Relaxed surfaces of CaMnSnO4 (Pnma)

Miller indices refer to the conventional cell with roughly a = 9.5 Å, b = 3.2 Å, c = 11.2 Å. A slab's termination, or an adsorbate's site, needn't be the most stable one. Unless it was free, the lattice is the bulk crystal's, which may come from another functional.

A (100) slab (8 Ca, 8 Mn, 32 O and 8 Sn atoms), relaxed in r2SCAN+U:
56
Lattice="3.1363 0 0 0 10.9589 0 0 0 35.2735" pbc="T T F"
Ca 0.784 3.881 8.199
O 2.352 1.966 8.335
O 2.352 5.275 8.666
O 0.784 10.272 9.3
Sn 0.784 1.314 9.545
Mn 0.784 6.565 9.491
O 2.352 7.782 10.018
O 0.784 3.087 10.484
Sn 2.352 9.649 10.59
O 2.352 0.773 10.954
Mn 2.352 4.373 11.137
O 0.784 5.754 11.473
O 0.784 9.25 11.924
Ca 2.352 7.164 12.413
Ca 0.784 1.492 12.751
O 2.352 3.531 13.328
O 2.352 0.374 13.868
O 0.784 6.118 14.255
Mn 0.784 9.862 14.317
O 2.352 8.427 14.481
Sn 0.784 4.093 14.593
Sn 2.352 6.816 15.617
O 0.784 2.478 15.721
Mn 2.352 1.022 15.906
O 2.352 4.778 15.965
O 0.784 10.545 16.404
O 0.784 7.364 16.851
Ca 2.352 9.347 17.504
Ca 0.784 3.867 17.769
O 2.352 1.885 18.422
O 2.352 5.066 18.869
O 0.784 10.257 19.309
Mn 0.784 6.502 19.368
O 2.352 7.957 19.552
Sn 0.784 1.336 19.657
Sn 2.352 9.572 20.681
O 0.784 2.947 20.792
O 2.352 0.638 21.019
Mn 2.352 4.382 20.957
O 0.784 5.854 21.406
O 0.784 9.011 21.945
Ca 2.352 6.971 22.523
Ca 0.784 1.685 22.861
O 2.352 3.771 23.35
O 2.352 0.274 23.8
Mn 0.784 9.853 24.137
O 0.784 6.253 24.319
Sn 0.784 4.169 24.684
O 2.352 8.567 24.789
O 0.784 2.302 25.256
Sn 2.352 6.793 25.728
Mn 2.352 1.086 25.782
O 2.352 4.793 25.973
O 0.784 10.755 26.608
O 0.784 7.446 26.939
Ca 2.352 9.36 27.075
